Relaxed crystal structures

CaSn2O3 (Pnma), relaxed in HSE06+D3:
{"group": "Pnma", "cell": {"a": 5.689, "b": 13.612, "c": 5.317}, "sites": [["Ca", "4c", 0.2299, 0.25, 0.0381], ["Sn", "8d", 0.2292, 0.5995, 0.005], ["O", "4c", 0.3224, 0.25, 0.6193], ["O", "8d", 0.0044, 0.6399, 0.7173]]}

CaPb2O3 (Pnma), relaxed in HSE06+D3:
{"group": "Pnma", "cell": {"a": 5.845, "b": 13.897, "c": 5.367}, "sites": [["Ca", "4c", 0.215, 0.25, 0.0534], ["Pb", "8d", 0.238, 0.5988, 0.0227], ["O", "4c", 0.3374, 0.25, 0.6439], ["O", "8d", 0.0192, 0.6404, 0.7114]]}

CaGe2O3 (Pnma), relaxed in HSE06+D3:
{"group": "Pnma", "cell": {"a": 5.402, "b": 13.002, "c": 5.293}, "sites": [["Ca", "4c", 0.24, 0.25, 0.0177], ["Ge", "8d", 0.234, 0.6037, -0.0203], ["O", "4c", 0.2916, 0.25, 0.5914], ["O", "8d", 0, 0.6355, 0.7279]]}

MgSn2O3 (Cmcm), relaxed in HSE06+D3:
{"group": "Cmcm", "cell": {"a": 13.399, "b": 4.93, "c": 5.547}, "sites": [["Mg", "4c", 0, 0.1691, 0.25], ["Sn", "8g", 0.1476, 0.7168, 0.25], ["O", "4c", 0, 0.5662, 0.25], ["O", "8e", 0.0989, 0, 0]]}

SrSn2O3 (Pnma), relaxed in HSE06+D3:
{"group": "Pnma", "cell": {"a": 5.789, "b": 13.782, "c": 5.636}, "sites": [["Sr", "4c", 0.2428, 0.25, 0.0226], ["Sn", "8d", 0.2408, 0.5993, -0.0093], ["O", "4c", 0.2775, 0.25, 0.5904], ["O", "8d", 0.0011, 0.6347, 0.7368]]}

SrPb2O3 (Pnma), relaxed in HSE06+D3:
{"group": "Pnma", "cell": {"a": 6.005, "b": 14.039, "c": 5.566}, "sites": [["Sr", "4c", 0.2204, 0.25, 0.0439], ["Pb", "8d", 0.241, 0.5963, 0.0116], ["O", "4c", 0.3072, 0.25, 0.6123], ["O", "8d", 0.0165, 0.6323, 0.7173]]}
